Relaxed point defects in AgAlZn3TeS4 (P1)

Each is one defect in a periodic cell, named by the atoms that it adds and removes. Nearby atoms may have rearranged, and its site needn't be the most stable one. Unless it was free, the lattice is the bulk crystal's, which may come from another functional.

Te in place of one Zn atom (Ag5Al5S20Te6Zn14, charge +1, atomic moments summing to 0.6 μB), loosely relaxed in r2SCAN:
50
Lattice="7.9603 6.724 0.0824 -3.4198 8.7142 4.7311 3.5147 -2.8885 9.5011" pbc="T T T"
Zn -0.016 3.389 1.716
S 6.785 8.129 1.881
S 2.181 3.197 2.534
Al 3.195 5.205 2.774
Te -1.195 4.84 3.586
Te 5.637 4.789 3.623
Zn 0.046 7.135 3.875
Zn 6.885 7.103 3.938
S 1.117 -0.297 4.395
S 2.233 6.446 4.401
Ag 2.355 1.894 4.723
Ag 3.456 8.656 4.765
S 4.7 1.556 5.65
S -1.09 8.307 5.591
S 5.831 8.336 5.663
Zn -0.093 10.397 5.941
Zn 5.769 3.62 5.982
Zn 7.055 10.332 6.009
Te 3.715 11.769 6.09
Zn 2.352 5.326 6.446
S 1.268 3.307 6.505
Zn 9.176 5.291 6.52
S 7.96 3.333 6.562
S 2.091 9.89 6.606
S 4.543 5.13 7.278
Al 4.417 0.363 7.549
S 5.953 11.796 7.524
Al 5.559 7.13 7.559
Al -1.246 7.21 7.557
Te 1.185 6.76 8.326
Te 8.003 6.73 8.378
Zn 1.318 2.289 8.558
Zn 7.908 2.351 8.624
Zn 2.384 9.028 8.77
S 3.472 1.619 9.166
S 4.58 8.374 9.188
Ag 3.494 -2.793 9.499
Ag 4.591 3.896 9.514
Ag 5.79 10.529 9.743
S 8.224 10.243 10.328
S 6.979 3.53 10.389
Zn 1.303 5.585 10.691
Zn 8.122 5.561 10.744
Zn 4.661 7.243 11.236
S 3.482 5.274 11.32
S 0.008 7.069 11.961
S 6.857 7.059 12.05
Al 7.879 9.066 12.197
Te 3.45 8.68 13.089
S 6.798 10.497 13.615

Te in place of one Al atom (Ag5Al4S20Te6Zn15, charge +1), loosely relaxed in r2SCAN:
50
Lattice="7.9603 6.724 0.0824 -3.4198 8.7142 4.7311 3.5147 -2.8885 9.5011" pbc="T T T"
Zn 0.03 3.306 1.678
S 6.788 8.09 1.829
S 2.138 2.742 2.573
Te 2.935 5.221 2.663
Te -1.094 4.805 3.544
Te 5.63 4.826 3.574
Zn 0.064 7.134 3.903
Zn 6.851 7.209 3.935
S 8.974 6.331 4.445
S 3.387 13.187 4.379
S 2.25 6.706 4.692
Ag 3.502 8.906 4.814
Ag 2.241 1.768 4.918
S 4.681 1.545 5.638
S -1.091 8.274 5.566
S 5.817 8.346 5.669
Zn 0.094 10.245 5.887
Zn 5.758 3.584 6.021
Zn 6.949 10.384 6.017
Zn 3.447 12.046 6.399
S 7.991 3.274 6.454
Zn 9.177 5.242 6.512
S 1.187 3.372 6.552
Zn 2.338 5.354 6.587
S 2.255 10.108 6.613
S 4.561 5.121 7.297
S 5.616 11.85 7.283
Al 4.431 0.357 7.547
Al -1.344 7.128 7.492
Al 5.549 7.141 7.567
Te 8.031 6.791 8.302
Te 1.099 6.784 8.378
Zn 8.17 2.23 8.482
Zn 1.311 2.352 8.617
Zn 2.368 9.065 8.668
S 3.491 1.625 9.172
S 4.552 8.366 9.179
Ag 4.698 3.865 9.544
Ag 5.812 10.561 9.491
S 7.179 3.661 10.061
S 8.168 10.255 10.401
Zn 1.319 5.57 10.719
Zn 8.183 5.687 10.663
Zn 4.664 7.243 11.229
S 3.522 5.242 11.316
S 0.005 7.066 11.979
S 6.891 7.064 12.018
Al 7.925 9.056 12.292
Te 3.465 8.662 13.094
Ag 8.038 12.553 14.28

Te in place of one Al atom (Ag5Al4S20Te6Zn15, charge +2, atomic moments summing to 0.7 μB), loosely relaxed in r2SCAN:
50
Lattice="7.9603 6.724 0.0824 -3.4198 8.7142 4.7311 3.5147 -2.8885 9.5011" pbc="T T T"
Zn -0.028 3.345 1.67
S 6.805 8.083 1.827
S 2.137 2.852 2.564
Te 3.102 5.206 2.701
Te -1.117 4.819 3.555
Te 5.727 4.817 3.602
Zn 0.012 7.157 3.876
Zn 6.883 7.246 3.949
S 9 6.355 4.445
S 3.388 13.204 4.384
S 2.231 6.626 4.626
Ag 3.44 8.82 4.843
Ag 2.25 1.795 4.853
S 4.678 1.544 5.622
S -1.082 8.305 5.575
S 5.8 8.341 5.673
Zn 0.099 10.28 5.875
Zn 6.931 10.381 6.017
Zn 5.765 3.556 6.064
Zn 3.464 12.031 6.373
S 1.165 3.323 6.537
S 8.003 3.29 6.482
Zn 9.193 5.259 6.516
Zn 2.325 5.29 6.6
S 2.253 10.103 6.61
S 4.551 5.109 7.288
S 5.614 11.854 7.29
Al 4.425 0.355 7.532
Al -1.336 7.129 7.486
Al 5.537 7.131 7.572
Te 1.109 6.784 8.34
Te 8.009 6.755 8.323
Zn 8.171 2.227 8.5
Zn 1.301 2.335 8.621
Zn 2.383 9.057 8.673
S 3.483 1.62 9.159
S 4.562 8.369 9.182
Ag 4.653 3.856 9.536
Ag 5.804 10.571 9.505
S 7.134 3.67 10.112
S 8.164 10.25 10.392
Zn 1.32 5.561 10.693
Zn 8.194 5.714 10.715
Zn 4.667 7.246 11.227
S 3.518 5.251 11.302
S 0.016 7.06 11.957
S 6.879 7.06 12.053
Al 7.909 9.064 12.29
Te 3.457 8.68 13.087
Ag 0.093 5.838 14.173

Ag in place of one S atom (Ag6Al5S19Te5Zn15, charge +1), relaxed in r2SCAN:
50
Lattice="7.9603 6.724 0.0824 -3.4198 8.7142 4.7311 3.5147 -2.8885 9.5011" pbc="T T T"
Zn -0.007 3.38 1.699
S 6.812 8.107 1.868
S 2.196 3.182 2.546
Al 3.22 5.19 2.773
Te -1.178 4.816 3.565
Te 5.673 4.757 3.595
Zn 0.037 7.127 3.847
Zn 6.898 7.088 3.931
S 1.128 -0.299 4.38
S 2.232 6.436 4.398
S 3.356 13.222 4.415
Ag 3.716 8.449 4.468
Ag 2.299 1.935 4.787
S 4.686 1.591 5.644
S -1.036 8.324 5.581
S 5.853 8.315 5.682
Zn -0.125 10.429 5.897
Zn 5.837 3.624 5.99
Zn 6.949 10.386 6.015
Ag 2.352 9.877 6.387
Zn 2.357 5.305 6.455
Zn 9.188 5.29 6.513
Zn 3.534 12.169 6.462
S 1.17 3.341 6.557
S 8.018 3.308 6.598
S 4.55 5.113 7.271
S 5.675 11.865 7.323
Al 4.412 0.386 7.546
Al -1.306 7.168 7.511
Al 5.548 7.112 7.58
Te 1.159 6.763 8.298
Te 8.006 6.729 8.374
Zn 1.255 2.318 8.624
Zn 8.09 2.316 8.676
Zn 2.363 9.009 8.819
S 3.444 1.631 9.162
S 4.57 8.387 9.185
Ag 3.515 -2.856 9.478
Ag 4.629 3.872 9.516
Ag 5.753 10.63 9.568
S 7.012 3.505 10.386
S 8.135 10.252 10.41
Zn 8.148 5.547 10.722
Zn 1.282 5.572 10.697
Zn 4.648 7.234 11.234
S 3.478 5.264 11.293
S 0.017 7.086 11.97
S 6.858 7.061 12.021
Al 7.863 9.076 12.315
Te 3.465 8.711 13.071

Ag in place of one S atom (Ag6Al5S19Te5Zn15, charge +3), loosely relaxed in r2SCAN:
50
Lattice="7.9603 6.724 0.0824 -3.4198 8.7142 4.7311 3.5147 -2.8885 9.5011" pbc="T T T"
Zn 2.805 1.831 0.967
Zn -0.046 3.424 1.717
S 6.822 8.127 1.896
S 2.167 3.217 2.591
Al 3.27 5.198 2.692
Te 5.684 4.739 3.577
Te -1.198 4.824 3.586
Zn 0.046 7.068 3.744
Zn 6.898 7.115 3.968
S 3.346 13.289 4.34
S 1.132 -0.261 4.415
S 2.256 6.405 4.365
Ag 3.796 8.394 4.384
Ag 2.293 1.942 4.807
S 4.674 1.626 5.637
S -1.018 8.315 5.582
S 5.846 8.351 5.703
Zn 5.874 3.629 5.995
Zn 6.963 10.404 6.02
Ag 1.559 8.359 6.105
Zn 2.432 5.236 6.423
Zn 3.809 12.694 6.434
Zn 9.188 5.329 6.547
S 8.042 3.342 6.577
S 1.175 3.355 6.553
S 4.586 5.121 7.254
S 5.732 11.921 7.342
Al 4.409 0.443 7.56
Al 5.581 7.115 7.58
Al -1.267 7.209 7.601
Te 1.22 6.739 8.358
Te 8.026 6.774 8.392
Zn 1.292 2.353 8.619
Zn 8.081 2.424 8.668
S 3.459 1.664 9.185
S 4.667 8.43 9.204
Zn 2.459 8.841 9.2
Ag 4.633 3.888 9.481
Ag 11.412 3.926 9.567
Ag 5.797 10.686 9.584
S 7.008 3.567 10.364
S 8.168 10.292 10.394
Zn 8.167 5.593 10.72
Zn 1.3 5.53 10.902
Zn 4.727 7.236 11.231
S 3.525 5.293 11.275
S 0.034 7.129 11.982
S 6.889 7.095 12.056
Al 7.887 9.111 12.29
Te 3.51 8.777 13.018

Ag in place of one S atom (Ag6Al5S19Te5Zn15, charge -1), loosely relaxed in r2SCAN:
50
Lattice="7.9603 6.724 0.0824 -3.4198 8.7142 4.7311 3.5147 -2.8885 9.5011" pbc="T T T"
Zn 0.031 3.472 1.583
S 6.751 8.25 1.673
S 2.262 3.304 2.391
Al 3.326 5.267 2.797
Te -1.174 4.817 3.549
Te 5.803 4.971 3.637
Zn 7.093 7.713 3.89
Zn 0.021 7.115 4.03
Ag 1.482 2.148 4.437
S 2.258 6.44 4.42
S 3.35 13.133 4.436
Ag 3.237 8.784 4.694
Ag -3.317 8.598 4.904
Ag 8.838 6.367 4.993
S 4.549 1.529 5.557
S 5.581 8.455 5.64
Zn 5.76 3.546 5.888
S -1.019 8.191 5.868
Zn 0.001 10.287 6.021
Zn 6.876 10.362 6.034
Zn 2.405 5.342 6.469
S 1.131 3.43 6.562
S 2.217 10.107 6.599
Zn 3.41 12.08 6.558
S 7.895 3.06 6.669
S 4.587 5.087 7.262
S 5.615 11.796 7.335
Al 4.401 0.302 7.446
Al 5.544 7.145 7.474
Al -1.334 7.019 7.919
Te 8.042 6.647 8.028
Te 1.261 6.712 8.369
Zn 1.194 2.227 8.527
Zn 8.055 2.121 8.742
Zn 2.347 9.078 8.666
S 3.432 1.632 9.018
S 4.555 8.314 9.16
Ag 4.651 3.834 9.495
Ag 5.753 10.541 9.562
S 7.048 3.506 10.349
S 8.167 10.201 10.391
Zn 8.108 5.616 10.472
Zn 1.445 5.494 10.695
Zn 6.28 13.075 10.776
Zn 4.633 7.203 11.211
S 3.586 5.154 11.388
S 6.872 7.029 11.911
S 0.158 6.876 12.094
Al 7.854 9.027 12.304
Te 3.398 8.547 13.103

Ag in place of one S atom (Ag6Al5S19Te5Zn15, charge -3), loosely relaxed in r2SCAN:
50
Lattice="7.9603 6.724 0.0824 -3.4198 8.7142 4.7311 3.5147 -2.8885 9.5011" pbc="T T T"
Zn 0.047 3.444 1.467
S 6.802 8.219 1.751
S 2.213 3.158 2.419
Al 3.316 5.093 2.758
Te -1.161 4.774 3.466
Te 5.808 4.882 3.533
Zn 0.064 1.647 3.785
Zn 0.131 7.068 3.76
Ag 8.402 5.946 4.328
S 2.271 6.318 4.368
S 3.315 13.125 4.465
Ag 3.358 8.586 4.827
Ag 4.631 15.204 5.156
Ag 1.933 1.089 5.531
S 4.722 1.676 5.496
S -0.858 8.186 5.516
S 5.675 8.174 5.641
Zn 0.011 10.391 5.797
Zn 5.915 3.681 5.862
Zn 6.955 10.075 5.888
Zn 2.358 5.31 6.505
S 2.178 10.036 6.508
Zn 3.442 11.949 6.536
S 1.158 3.358 6.632
S 8.105 3.485 6.619
Zn 9.516 5.51 6.66
S 5.695 11.577 7.102
Al 3.891 0.358 7.177
S 4.57 5.088 7.253
Al -1.435 6.968 7.401
Al 5.465 7.151 7.575
Te 1.104 6.725 8.341
Te 7.847 6.723 8.531
Zn 8.078 2.247 8.58
Zn 2.282 9.071 8.605
Zn 1.13 2.299 8.672
S 3.383 1.689 8.996
S 4.484 8.406 9.19
Ag 4.722 3.824 9.459
Ag 5.642 10.747 9.517
S 7.065 3.464 10.385
S 8.046 10.241 10.465
Zn 1.3 5.533 10.692
Zn 8.085 5.558 10.833
S 3.537 5.227 11.215
Zn 4.57 7.31 11.267
S 6.778 7.04 12.126
S 0.204 6.817 12.27
Al 7.827 9.028 12.356
Te 3.263 8.759 12.979

Ag in place of one S atom (Ag6Al5S19Te5Zn15, charge +2, atomic moments summing to 0.5 μB), loosely relaxed in r2SCAN:
50
Lattice="7.9603 6.724 0.0824 -3.4198 8.7142 4.7311 3.5147 -2.8885 9.5011" pbc="T T T"
Zn -0.012 3.399 1.691
S 6.82 8.119 1.872
S 2.183 3.23 2.571
Al 3.233 5.229 2.752
Te 5.67 4.735 3.585
Te -1.174 4.826 3.563
Zn 0.052 7.114 3.819
Zn 6.904 7.093 3.937
S 1.142 -0.289 4.385
S 2.256 6.467 4.408
S 3.347 13.252 4.355
Ag 3.696 8.544 4.51
Ag 2.314 1.933 4.777
S 4.694 1.603 5.635
S -1.023 8.323 5.581
S 5.848 8.322 5.671
Zn -0.27 10.532 5.822
Zn 5.857 3.621 6.005
Zn 6.964 10.371 5.993
Zn 2.39 5.259 6.427
Ag 1.639 8.85 6.427
Zn 3.734 12.545 6.445
S 1.179 3.332 6.537
Zn 9.197 5.317 6.526
S 8.038 3.332 6.585
S 4.568 5.12 7.255
S 5.712 11.871 7.328
Al 4.42 0.407 7.545
Al -1.279 7.173 7.543
Al 5.573 7.117 7.567
Te 1.183 6.702 8.325
Te 8.023 6.755 8.382
Zn 1.29 2.336 8.611
Zn 8.068 2.376 8.669
Zn 2.423 8.963 8.937
S 3.467 1.649 9.161
S 4.621 8.401 9.187
Ag 4.628 3.89 9.495
Ag 11.446 3.882 9.564
Ag 5.775 10.641 9.59
S 7.006 3.54 10.377
S 8.163 10.275 10.388
Zn 8.153 5.564 10.724
Zn 1.304 5.549 10.816
Zn 4.68 7.246 11.232
S 3.512 5.28 11.292
S 0.032 7.102 11.976
S 6.877 7.084 12.022
Al 7.889 9.088 12.285
Te 3.486 8.756 13.032

Ag in place of one S atom (Ag6Al5S19Te5Zn15, charge -2, atomic moments summing to 0.5 μB), loosely relaxed in r2SCAN:
50
Lattice="7.9603 6.724 0.0824 -3.4198 8.7142 4.7311 3.5147 -2.8885 9.5011" pbc="T T T"
Zn 0.017 3.434 1.618
S 6.726 8.221 1.664
S 2.27 3.275 2.409
Al 3.344 5.236 2.807
Te -1.162 4.826 3.554
Te 5.813 4.968 3.644
Zn 7.04 7.742 3.914
Zn 0.046 7.148 3.96
Ag 1.348 2.163 4.439
S 2.259 6.416 4.408
S 3.369 13.137 4.441
Ag 3.166 8.783 4.711
Ag -3.287 8.611 4.882
Ag 8.781 6.351 4.99
S 4.561 1.525 5.582
S 5.508 8.472 5.673
S -0.983 8.174 5.798
Zn 5.758 3.535 5.914
Zn -0.001 10.266 6.011
Zn 6.896 10.334 6.025
Zn 2.392 5.354 6.483
S 1.148 3.425 6.601
S 2.204 10.117 6.63
Zn 3.423 12.079 6.563
S 7.88 3.116 6.685
S 4.577 5.112 7.256
S 5.62 11.774 7.298
Al 4.437 0.309 7.478
Al 5.527 7.167 7.495
Al -1.383 7.035 7.899
Te 8.028 6.658 8.027
Te 1.231 6.721 8.358
Zn 1.22 2.193 8.551
Zn 8.077 2.154 8.724
Zn 2.332 9.056 8.687
S 3.46 1.625 9.057
S 4.552 8.337 9.187
Ag 4.69 3.834 9.459
Ag 5.776 10.56 9.573
S 7.058 3.493 10.369
S 8.211 10.158 10.406
Zn 8.098 5.626 10.451
Zn 6.403 12.996 10.603
Zn 1.409 5.521 10.686
Zn 4.638 7.212 11.219
S 3.581 5.165 11.324
S 6.876 7.021 11.93
S 0.178 6.926 12.114
Al 7.869 9.016 12.317
Te 3.44 8.571 13.119

Ag in place of one S atom (Ag6Al5S19Te5Zn15, charge -4, atomic moments summing to 0.5 μB), loosely relaxed in r2SCAN:
50
Lattice="7.9603 6.724 0.0824 -3.4198 8.7142 4.7311 3.5147 -2.8885 9.5011" pbc="T T T"
Zn 0.095 3.471 1.443
S 6.805 8.256 1.661
S 2.23 3.147 2.43
Al 3.333 5.074 2.776
Te -1.129 4.779 3.473
Te 5.807 4.856 3.565
Zn 0.011 1.581 3.67
Zn 0.171 7.091 3.726
Ag 8.354 5.91 4.31
S 2.286 6.307 4.372
S 3.358 13.107 4.495
Ag 3.332 8.583 4.836
Ag 4.67 15.21 5.107
S 4.808 1.657 5.531
S -0.814 8.193 5.469
Ag 1.651 1.161 5.589
S 5.653 8.193 5.652
Zn 0.064 10.385 5.799
Zn 5.964 3.63 5.905
Zn 6.948 10.083 5.886
Zn 2.353 5.354 6.535
Zn 9.475 5.442 6.527
S 2.209 10.02 6.549
Zn 3.466 11.938 6.561
S 1.121 3.426 6.682
S 8.108 3.393 6.719
Al 3.608 0.436 7.054
S 5.707 11.574 7.13
S 4.576 5.099 7.236
Al -1.496 7.023 7.352
Al 5.488 7.147 7.579
Te 1.066 6.751 8.339
Te 7.877 6.736 8.504
Zn 8.077 2.156 8.649
Zn 2.3 9.05 8.643
Zn 1.169 2.317 8.703
S 3.421 1.734 8.994
S 4.506 8.38 9.206
Ag 4.797 3.843 9.427
Ag 5.623 10.727 9.549
S 7.09 3.454 10.416
S 8.059 10.253 10.488
Zn 1.306 5.567 10.694
Zn 8.073 5.577 10.808
S 3.554 5.216 11.173
Zn 4.575 7.306 11.299
S 6.797 7.037 12.136
S 0.183 6.87 12.22
Al 7.852 9.025 12.369
Te 3.298 8.711 13.03

Ag in place of one Te atom (Ag6Al5S20Te4Zn15, charge +1), loosely relaxed in r2SCAN:
50
Lattice="7.9603 6.724 0.0824 -3.4198 8.7142 4.7311 3.5147 -2.8885 9.5011" pbc="T T T"
Zn 0.047 3.389 1.702
S 6.817 8.103 1.841
S 2.266 3.188 2.537
Al 3.378 5.159 2.82
Te -1.156 4.831 3.553
Ag 5.808 4.765 3.648
Zn 0.112 7.13 3.832
Zn 6.949 7.261 3.938
S 2.314 6.429 4.385
S 9.01 6.356 4.441
S 3.356 13.22 4.393
Ag -3.379 8.711 4.716
Ag 2.236 1.904 4.76
Ag 3.374 8.731 4.799
S 4.659 1.556 5.592
S -1.001 8.332 5.552
S 5.778 8.307 5.63
Zn 0.046 10.411 5.934
Zn 6.894 10.374 6.001
Zn 5.78 3.505 6.161
Zn 3.488 12.001 6.331
Zn 2.292 5.301 6.425
S 1.124 3.32 6.541
S 8.002 3.293 6.543
Zn 9.185 5.282 6.532
S 2.24 10.142 6.601
S 4.536 5.113 7.205
S 5.593 11.885 7.31
Al 4.411 0.364 7.523
Al 5.553 7.115 7.545
Al -1.321 7.162 7.454
Te 1.129 6.753 8.298
Te 7.99 6.714 8.372
Zn 1.255 2.307 8.615
Zn 8.081 2.271 8.637
Zn 2.37 9.052 8.64
S 3.457 1.625 9.142
S 4.557 8.36 9.15
Ag 4.679 3.866 9.478
Ag 5.765 10.573 9.53
S 7.068 3.462 10.395
S 8.137 10.255 10.396
Zn 8.125 5.538 10.746
Zn 1.307 5.574 10.679
Zn 4.668 7.241 11.212
S 3.51 5.251 11.261
S 6.871 7.045 12.041
S 0.011 7.059 11.966
Al 7.873 9.057 12.291
Te 3.45 8.676 13.055

Ag in place of one Te atom (Ag6Al5S20Te4Zn15, charge +3), loosely relaxed in r2SCAN:
50
Lattice="7.9603 6.724 0.0824 -3.4198 8.7142 4.7311 3.5147 -2.8885 9.5011" pbc="T T T"
Zn -0.063 3.335 1.673
Ag 4.705 4.014 1.721
S 6.821 8.037 1.921
S 2.148 3.215 2.586
Al 2.407 5.446 2.592
Te -1.13 4.826 3.587
Zn 0.036 7.192 3.958
Zn 7.145 7.501 4.087
S 3.478 13.226 4.357
S 9.048 6.341 4.529
S 2.282 6.589 4.479
Ag 2.236 1.853 4.814
Ag 3.416 8.962 4.897
S 4.676 1.617 5.64
S -1.078 8.356 5.63
S 5.775 8.332 5.707
Zn -0.02 10.361 5.899
Zn 6.966 10.365 6.066
Zn 3.859 11.83 6.13
Zn 5.828 3.437 6.438
S 1.197 3.341 6.537
Zn 2.353 5.313 6.49
S 8.058 3.287 6.554
Zn 9.223 5.279 6.617
S 2.224 10.335 6.739
S 4.576 5.09 7.337
S 5.718 11.858 7.388
Al 4.413 0.36 7.516
Al -1.274 7.173 7.542
Al 5.604 7.102 7.614
Te 1.2 6.828 8.305
Te 8.04 6.713 8.444
Zn 8.2 2.163 8.517
Zn 1.296 2.331 8.599
Zn 2.425 9.111 8.754
S 3.483 1.613 9.159
S 4.597 8.375 9.185
Ag 3.528 -2.813 9.465
Ag 5.815 10.537 9.588
Ag 4.753 3.75 9.697
S 8.201 10.284 10.358
S 7.251 3.394 10.489
Zn 1.371 5.582 10.645
Zn 8.174 5.602 10.833
Zn 4.722 7.22 11.199
S 3.566 5.23 11.328
S 0.064 7.045 11.962
S 6.898 7.072 12.078
Al 7.951 9.075 12.223
Te 3.46 8.635 13.052

Ag in place of one Te atom (Ag6Al5S20Te4Zn15, charge -1), loosely relaxed in r2SCAN:
50
Lattice="7.9603 6.724 0.0824 -3.4198 8.7142 4.7311 3.5147 -2.8885 9.5011" pbc="T T T"
Zn 0.126 3.472 1.71
S 6.826 8.21 1.769
S 2.338 3.355 2.549
Al 3.434 5.454 2.833
Te -1.16 4.859 3.54
Zn 6.626 7.148 3.778
Zn -0.004 7.204 3.815
Ag 5.456 4.89 4.174
S 8.887 6.366 4.392
S 2.16 6.57 4.379
S 3.374 13.051 4.646
Ag 2.242 1.87 4.667
Ag 3.388 8.77 4.772
Ag 4.45 15.312 4.805
Zn 6.485 2.926 5.337
S 4.662 1.425 5.58
S -1.069 8.389 5.588
S 5.79 8.398 5.594
Zn 6.971 10.4 5.967
Zn 0.04 10.46 6.005
Zn 2.378 5.335 6.359
S 1.207 3.329 6.492
Zn 9.185 5.29 6.47
S 2.229 10.087 6.6
S 8.235 3.211 6.731
S 4.641 5.14 6.908
S 5.7 11.832 7.317
Al 5.5 7.13 7.445
Al 4.444 0.332 7.53
Al -1.37 7.159 7.469
Zn 3.325 11.904 7.526
Te 1.089 6.652 8.273
Te 7.969 6.774 8.287
Zn 1.288 2.331 8.586
Zn 2.272 8.915 8.579
Zn 8.231 2.24 8.819
S 3.488 1.65 9.109
S 4.53 8.342 9.109
Ag 4.663 3.99 9.208
Ag 5.805 10.548 9.551
S 6.991 3.579 10.309
S 8.17 10.197 10.448
Zn 1.255 5.557 10.685
Zn 8.132 5.606 10.651
S 3.484 5.254 11.188
Zn 4.645 7.252 11.201
S -0.001 7.047 11.998
S 6.858 7.064 11.996
Al 7.814 9.085 12.414
Te 3.474 8.685 13.083

Ag in place of one Te atom (Ag6Al5S20Te4Zn15, charge -3), loosely relaxed in r2SCAN:
50
Lattice="7.9603 6.724 0.0824 -3.4198 8.7142 4.7311 3.5147 -2.8885 9.5011" pbc="T T T"
Ag 7.798 6.635 0.176
Zn -0.128 3.224 1.637
S 6.695 7.987 1.997
S 2.067 3.176 2.401
Al 3.197 5.2 2.631
Te -1.222 4.804 3.511
Ag 5.282 4.901 3.687
Zn -0.057 7.144 3.843
S 2.095 6.46 4.284
Zn 6.801 6.721 4.337
S 1.331 -0.22 4.403
S 3.337 13.071 4.563
Ag 2.515 2.072 4.671
Ag 3.424 8.598 4.724
Zn 6.961 4 5.112
S 4.811 1.614 5.641
S -1.101 8.347 5.579
S 5.78 8.471 5.719
Zn 0.023 10.403 5.981
Zn 6.973 10.437 6.001
Zn 2.398 5.353 6.328
S 1.21 3.346 6.49
Zn 9.383 5.372 6.529
S 2.199 9.906 6.538
S 8.407 3.296 6.68
S 4.577 5.176 7.04
S 5.727 11.905 7.288
Al 4.484 0.427 7.476
Al -1.27 7.183 7.516
Al 5.471 7.152 7.505
Zn 3.226 11.753 7.489
Te 1.17 6.673 8.295
Te 7.971 6.729 8.335
Zn 1.251 2.299 8.551
Zn 2.264 9.027 8.692
Zn 8.181 2.29 8.766
S 3.42 1.593 9.111
Ag 4.462 3.983 9.241
S 4.53 8.37 9.18
Ag 5.809 10.563 9.468
S 6.819 3.556 10.193
S 8.171 10.192 10.42
Zn 8.106 5.46 10.712
Zn 1.241 5.56 10.679
S 3.447 5.262 11.247
Zn 4.631 7.244 11.228
S 6.842 7.031 11.992
S 0.133 7.08 12.08
Al 7.782 9.07 12.377
Te 3.485 8.71 13.084

Ag in place of one Te atom (Ag6Al5S20Te4Zn15, charge +2, atomic moments summing to 0.5 μB), loosely relaxed in r2SCAN:
50
Lattice="7.9603 6.724 0.0824 -3.4198 8.7142 4.7311 3.5147 -2.8885 9.5011" pbc="T T T"
S 4.23 6.102 1.281
Zn 0.041 3.394 1.68
S 6.909 8.126 1.884
Al 2.25 5.552 2.306
Ag 4.944 4.061 2.398
S 2.201 3.234 2.612
Te -1.103 4.86 3.553
Zn 0.078 7.219 3.945
Zn 7.161 7.547 4.033
S 3.502 13.202 4.277
S 2.29 6.565 4.392
S 9.017 6.303 4.498
Ag 2.227 1.809 4.779
Ag 3.374 8.902 4.881
S 4.681 1.585 5.625
S -1.055 8.385 5.614
S 5.786 8.333 5.689
Zn -0.065 10.456 5.933
Zn 6.972 10.384 6.016
Zn 3.822 11.87 6.071
Zn 2.331 5.319 6.372
S 1.19 3.322 6.506
Zn 5.821 3.388 6.522
S 8.053 3.253 6.618
Zn 9.181 5.263 6.599
S 2.195 10.386 6.771
S 4.539 5.08 7.33
S 5.697 11.86 7.343
Al 4.429 0.323 7.497
Al -1.281 7.17 7.496
Al 5.584 7.088 7.592
Te 1.18 6.779 8.272
Te 8.002 6.656 8.457
Zn 1.26 2.27 8.552
Zn 8.191 2.234 8.672
Zn 2.411 9.059 8.706
S 3.428 1.555 9.092
S 4.592 8.383 9.162
Ag 5.785 10.574 9.573
Ag 4.528 3.766 9.704
S 8.188 10.251 10.308
Zn 1.288 5.579 10.633
Zn 8.212 5.561 10.868
Zn 4.682 7.282 11.223
S 3.465 5.338 11.351
S 0.02 7.035 11.951
S 6.888 7.051 12.059
Al 7.97 9.041 12.184
Te 3.473 8.706 13.082
Ag 0.126 5.865 14.192

Ag in place of one Te atom (Ag6Al5S20Te4Zn15, charge -2, atomic moments summing to 0.5 μB), loosely relaxed in r2SCAN:
50
Lattice="7.9603 6.724 0.0824 -3.4198 8.7142 4.7311 3.5147 -2.8885 9.5011" pbc="T T T"
Zn 0.012 3.408 1.662
S 6.781 8.158 1.804
S 2.19 3.27 2.467
Al 3.392 5.269 2.836
Te -1.189 4.861 3.524
Zn 6.703 6.977 3.834
Zn -0.007 7.196 3.809
Ag 5.364 4.912 4.227
S 1.129 -0.276 4.345
S 2.147 6.556 4.335
S 3.38 13.054 4.61
Ag 2.342 1.982 4.674
Ag 3.384 8.753 4.791
Ag 4.438 15.317 4.838
Zn 6.502 3 5.373
S 4.704 1.442 5.614
S -1.065 8.377 5.58
S 5.8 8.454 5.601
Zn 0.03 10.439 6.004
Zn 6.93 10.442 5.986
Zn 2.384 5.351 6.317
S 1.182 3.36 6.486
Zn 9.237 5.3 6.452
S 2.229 10.12 6.598
S 8.274 3.227 6.748
S 4.635 5.167 6.907
S 5.68 11.899 7.322
Al 5.512 7.166 7.413
Al 4.451 0.326 7.534
Al -1.315 7.184 7.493
Zn 3.264 11.95 7.629
Te 1.145 6.681 8.257
Te 7.969 6.74 8.29
Zn 1.258 2.308 8.548
Zn 2.298 8.967 8.586
Zn 8.23 2.247 8.833
S 3.459 1.647 9.085
S 4.549 8.35 9.111
Ag 4.666 3.981 9.193
Ag 5.799 10.574 9.527
S 6.956 3.52 10.33
S 8.17 10.2 10.416
Zn 8.108 5.536 10.677
Zn 1.269 5.559 10.651
S 3.49 5.256 11.18
Zn 4.648 7.255 11.192
S 0.038 7.029 12.009
S 6.857 7.057 11.988
Al 7.803 9.09 12.384
Te 3.476 8.684 13.082

Ag in place of one Zn atom (Ag6Al5S20Te5Zn14, charge -1), loosely relaxed in r2SCAN:
50
Lattice="7.9603 6.724 0.0824 -3.4198 8.7142 4.7311 3.5147 -2.8885 9.5011" pbc="T T T"
Zn -0.011 3.389 1.626
S 6.812 8.166 1.681
S 2.184 3.177 2.493
Al 3.245 5.156 2.78
Te -1.169 4.808 3.55
Te 5.656 4.755 3.598
Zn 0.053 7.109 3.879
Ag 6.893 7.221 3.996
S 1.279 -0.34 4.417
S 2.247 6.414 4.384
S 3.359 13.159 4.428
Ag 2.321 1.951 4.745
Ag -3.391 8.664 4.709
Ag 3.359 8.686 4.739
S 4.719 1.553 5.62
S -1.014 8.313 5.598
S 5.661 8.456 5.774
Zn 5.835 3.617 5.939
Zn 0.051 10.382 5.976
Zn 6.901 10.375 6.041
Zn 2.378 5.292 6.437
S 1.155 3.338 6.523
Zn 9.23 5.26 6.498
Zn 3.42 12.043 6.51
S 8.02 3.293 6.607
S 2.245 10.055 6.563
S 4.576 5.125 7.259
S 5.651 11.885 7.319
Al 4.436 0.369 7.518
Al -1.268 7.146 7.527
Al 5.511 7.175 7.569
Te 1.203 6.716 8.297
Te 7.974 6.731 8.316
Zn 1.242 2.299 8.581
Zn 2.364 9.056 8.639
Zn 8.105 2.277 8.676
S 3.457 1.668 9.09
S 4.543 8.375 9.231
Ag 4.657 3.897 9.5
Ag 5.745 10.617 9.549
S 7.021 3.482 10.378
S 8.143 10.235 10.402
Zn 1.308 5.562 10.674
Zn 8.148 5.554 10.677
S 3.493 5.244 11.31
Zn 4.65 7.236 11.256
S 6.868 7.032 12.008
S 0.055 7.054 11.983
Al 7.862 9.042 12.309
Te 3.459 8.679 13.099
